Relaxed structures: Fm-3m CdO(100) on P-3m1 ZrSe2(0001)

6 cells of CdO(100) on 5 of ZrSe2(0001), with [01-1] along [1-100]; the film is strained by −1.2% and −4.9% in the plane and +3.5% along its normal. The learned potential PET-MAD placed the film on the substrate, for up to three pairs of terminations. DFT then relaxed up to 6 Å on each side of the interface, with the rest of the substrate held and the rest of the film rigid, and the same atoms of each slab alone.

The interface (60 Cd, 60 O, 40 Se and 20 Zr atoms), relaxed in r2SCAN+rVV10:
180
Lattice="0 6.5747 0 -9.4897 -3.2873 0 0 0 60.48" pbc="T T F"
Se -7.59 -2.192 7.055
Se -9.488 1.095 7.055
Se -5.692 1.095 7.055
Se -1.897 1.095 7.055
Se -3.795 4.383 7.055
Zr -7.597 -0.009 8.618
Zr -3.801 -0.009 8.618
Zr -5.699 3.279 8.618
Zr -1.903 3.279 8.618
Zr -0.005 6.566 8.618
Se -5.695 -1.094 10.175
Se -7.593 2.193 10.175
Se -3.797 2.193 10.175
Se -0.002 2.193 10.175
Se -1.899 5.48 10.175
Se -7.592 -2.192 13.194
Se -5.694 1.096 13.194
Se -1.898 1.096 13.194
Se -3.796 4.383 13.194
Se 0 4.383 13.194
Zr -7.592 0 14.761
Zr -3.796 0 14.761
Zr 0 0 14.761
Zr -5.694 3.287 14.761
Zr -1.898 3.287 14.761
Se -5.694 -1.096 16.329
Se -7.592 2.192 16.329
Se -3.796 2.192 16.329
Se 0 2.192 16.329
Se -1.898 5.479 16.329
Se -7.592 -2.192 19.386
Se -5.694 1.096 19.386
Se -1.898 1.096 19.386
Se -3.796 4.383 19.386
Se 0 4.383 19.386
Zr -7.592 0 20.954
Zr -3.796 0 20.954
Zr 0 0 20.954
Zr -5.694 3.287 20.954
Zr -1.898 3.287 20.954
Se -5.694 -1.096 22.521
Se -7.592 2.192 22.521
Se -3.796 2.192 22.521
Se 0 2.192 22.521
Se -1.898 5.479 22.521
Se -7.599 -2.224 25.528
Se -5.693 1.064 25.529
Se -1.9 1.063 25.528
Se -3.806 4.351 25.529
Se -0.004 4.351 25.528
Zr -7.591 -0.03 27.08
Zr -3.793 -0.034 27.084
Zr -5.704 3.253 27.084
Zr -1.905 3.258 27.08
Zr -0.004 6.538 27.084
Se -5.699 -1.125 28.662
Se -7.592 2.162 28.667
Se -3.794 2.162 28.662
Se -0.002 2.161 28.656
Se -1.901 5.449 28.667
Cd -6.351 -1.125 31.611
Cd -6.337 2.162 31.609
Cd -3.173 2.162 31.612
Cd -0.017 2.162 31.616
Cd -3.186 5.449 31.61
Cd -0.017 5.449 31.615
O -7.925 0.524 31.664
O -4.762 0.519 31.661
O -1.599 0.514 31.664
O -7.925 3.801 31.663
O -4.761 3.806 31.66
O -1.598 3.811 31.664
O -6.345 -1.126 34.039
Cd -7.925 0.518 34.026
Cd -4.762 0.517 34.024
Cd -1.599 0.517 34.026
O -6.342 2.161 34.041
O -3.18 2.161 34.04
O -0.017 2.161 34.039
Cd -7.925 3.804 34.026
Cd -4.762 3.805 34.024
Cd -1.599 3.806 34.026
O -3.182 5.449 34.041
O -0.017 5.449 34.044
Cd -6.344 -1.126 36.441
O -7.925 0.518 36.441
O -4.762 0.518 36.441
O -1.599 0.517 36.441
Cd -6.344 2.161 36.441
Cd -3.18 2.161 36.441
Cd -0.017 2.161 36.441
O -7.925 3.805 36.441
O -4.762 3.805 36.441
O -1.599 3.805 36.441
Cd -3.18 5.449 36.441
Cd -0.017 5.449 36.441
O -6.344 -1.126 38.878
Cd -7.925 0.518 38.878
Cd -4.762 0.518 38.878
Cd -1.599 0.517 38.878
O -6.344 2.161 38.878
O -3.18 2.161 38.878
O -0.017 2.161 38.878
Cd -7.925 3.805 38.878
Cd -4.762 3.805 38.878
Cd -1.599 3.805 38.878
O -3.18 5.449 38.878
O -0.017 5.449 38.878
Cd -6.344 -1.126 41.314
O -7.925 0.518 41.314
O -4.762 0.518 41.314
O -1.599 0.517 41.314
Cd -6.344 2.161 41.314
Cd -3.18 2.161 41.314
Cd -0.017 2.161 41.314
O -7.925 3.805 41.314
O -4.762 3.805 41.314
O -1.599 3.805 41.314
Cd -3.18 5.449 41.314
Cd -0.017 5.449 41.314
O -6.344 -1.126 43.75
Cd -7.925 0.518 43.75
Cd -4.762 0.518 43.75
Cd -1.599 0.517 43.75
O -6.344 2.161 43.75
O -3.18 2.161 43.75
O -0.017 2.161 43.75
Cd -7.925 3.805 43.75
Cd -4.762 3.805 43.75
Cd -1.599 3.805 43.75
O -3.18 5.449 43.75
O -0.017 5.449 43.75
Cd -6.344 -1.126 46.187
O -7.925 0.518 46.187
O -4.762 0.518 46.187
O -1.599 0.517 46.187
Cd -6.344 2.161 46.187
Cd -3.18 2.161 46.187
Cd -0.017 2.161 46.187
O -7.925 3.805 46.187
O -4.762 3.805 46.187
O -1.599 3.805 46.187
Cd -3.18 5.449 46.187
Cd -0.017 5.449 46.187
O -6.344 -1.126 48.623
Cd -7.925 0.518 48.623
Cd -4.762 0.518 48.623
Cd -1.599 0.517 48.623
O -6.344 2.161 48.623
O -3.18 2.161 48.623
O -0.017 2.161 48.623
Cd -7.925 3.805 48.623
Cd -4.762 3.805 48.623
Cd -1.599 3.805 48.623
O -3.18 5.449 48.623
O -0.017 5.449 48.623
Cd -6.344 -1.127 51.036
O -7.925 0.518 51.021
O -4.762 0.518 51.021
O -1.599 0.517 51.021
Cd -6.344 2.161 51.036
Cd -3.181 2.161 51.036
Cd -0.018 2.161 51.036
O -7.925 3.805 51.021
O -4.762 3.805 51.021
O -1.599 3.805 51.021
Cd -3.181 5.448 51.036
Cd -0.018 5.448 51.036
O -6.346 -1.129 53.428
Cd -7.925 0.515 53.433
Cd -4.762 0.515 53.433
Cd -1.599 0.515 53.433
O -6.346 2.159 53.428
O -3.182 2.159 53.428
O -0.019 2.159 53.428
Cd -7.925 3.803 53.433
Cd -4.762 3.803 53.433
Cd -1.599 3.803 53.433
O -3.182 5.446 53.428
O -0.019 5.446 53.428

The strained slab of Fm-3m CdO(100) alone (60 Cd and 60 O atoms), relaxed in r2SCAN+rVV10:
120
Lattice="0 6.5747 0 -9.4897 -3.2873 0 0 0 35.84" pbc="T T F"
Cd -6.344 -1.132 7.025
O -7.926 0.512 7.014
O -4.762 0.512 7.014
O -1.599 0.512 7.014
Cd -6.344 2.156 7.025
Cd -3.181 2.156 7.025
Cd -0.018 2.156 7.025
O -7.926 3.799 7.014
O -4.762 3.799 7.013
O -1.599 3.8 7.013
Cd -3.181 5.443 7.025
Cd -0.018 5.443 7.025
O -6.344 -1.131 9.418
Cd -7.926 0.513 9.42
Cd -4.763 0.513 9.42
Cd -1.599 0.513 9.42
O -6.344 2.156 9.418
O -3.181 2.156 9.418
O -0.018 2.156 9.418
Cd -7.926 3.8 9.42
Cd -4.763 3.8 9.42
Cd -1.599 3.8 9.42
O -3.181 5.444 9.418
O -0.018 5.444 9.418
Cd -6.344 -1.13 11.829
O -7.926 0.513 11.829
O -4.762 0.513 11.829
O -1.599 0.513 11.829
Cd -6.344 2.157 11.829
Cd -3.181 2.157 11.829
Cd -0.017 2.157 11.829
O -7.926 3.801 11.829
O -4.762 3.801 11.829
O -1.599 3.801 11.829
Cd -3.181 5.444 11.829
Cd -0.017 5.444 11.829
O -6.344 -1.13 14.265
Cd -7.926 0.513 14.265
Cd -4.762 0.513 14.265
Cd -1.599 0.513 14.265
O -6.344 2.157 14.265
O -3.181 2.157 14.265
O -0.017 2.157 14.265
Cd -7.926 3.801 14.265
Cd -4.762 3.801 14.265
Cd -1.599 3.801 14.265
O -3.181 5.444 14.265
O -0.017 5.444 14.265
Cd -6.344 -1.13 16.701
O -7.926 0.513 16.701
O -4.762 0.513 16.701
O -1.599 0.513 16.701
Cd -6.344 2.157 16.701
Cd -3.181 2.157 16.701
Cd -0.017 2.157 16.701
O -7.926 3.801 16.701
O -4.762 3.801 16.701
O -1.599 3.801 16.701
Cd -3.181 5.444 16.701
Cd -0.017 5.444 16.701
O -6.344 -1.13 19.138
Cd -7.926 0.513 19.138
Cd -4.762 0.513 19.138
Cd -1.599 0.513 19.138
O -6.344 2.157 19.138
O -3.181 2.157 19.138
O -0.017 2.157 19.138
Cd -7.926 3.801 19.138
Cd -4.762 3.801 19.138
Cd -1.599 3.801 19.138
O -3.181 5.444 19.138
O -0.017 5.444 19.138
Cd -6.344 -1.13 21.574
O -7.926 0.513 21.574
O -4.762 0.513 21.574
O -1.599 0.513 21.574
Cd -6.344 2.157 21.574
Cd -3.181 2.157 21.574
Cd -0.017 2.157 21.574
O -7.926 3.801 21.574
O -4.762 3.801 21.574
O -1.599 3.801 21.574
Cd -3.181 5.444 21.574
Cd -0.017 5.444 21.574
O -6.344 -1.13 24.01
Cd -7.926 0.513 24.01
Cd -4.762 0.513 24.01
Cd -1.599 0.513 24.01
O -6.344 2.157 24.01
O -3.181 2.157 24.01
O -0.017 2.157 24.01
Cd -7.926 3.801 24.01
Cd -4.762 3.801 24.01
Cd -1.599 3.801 24.01
O -3.181 5.444 24.01
O -0.017 5.444 24.01
Cd -6.344 -1.131 26.423
O -7.926 0.513 26.408
O -4.762 0.513 26.408
O -1.599 0.513 26.408
Cd -6.344 2.156 26.423
Cd -3.181 2.156 26.423
Cd -0.018 2.156 26.423
O -7.926 3.801 26.408
O -4.762 3.801 26.408
O -1.599 3.801 26.408
Cd -3.181 5.444 26.423
Cd -0.018 5.444 26.423
O -6.346 -1.133 28.815
Cd -7.926 0.511 28.82
Cd -4.762 0.511 28.82
Cd -1.599 0.511 28.82
O -6.346 2.154 28.815
O -3.182 2.154 28.815
O -0.019 2.154 28.815
Cd -7.926 3.798 28.82
Cd -4.762 3.798 28.82
Cd -1.599 3.798 28.82
O -3.182 5.442 28.815
O -0.019 5.442 28.815
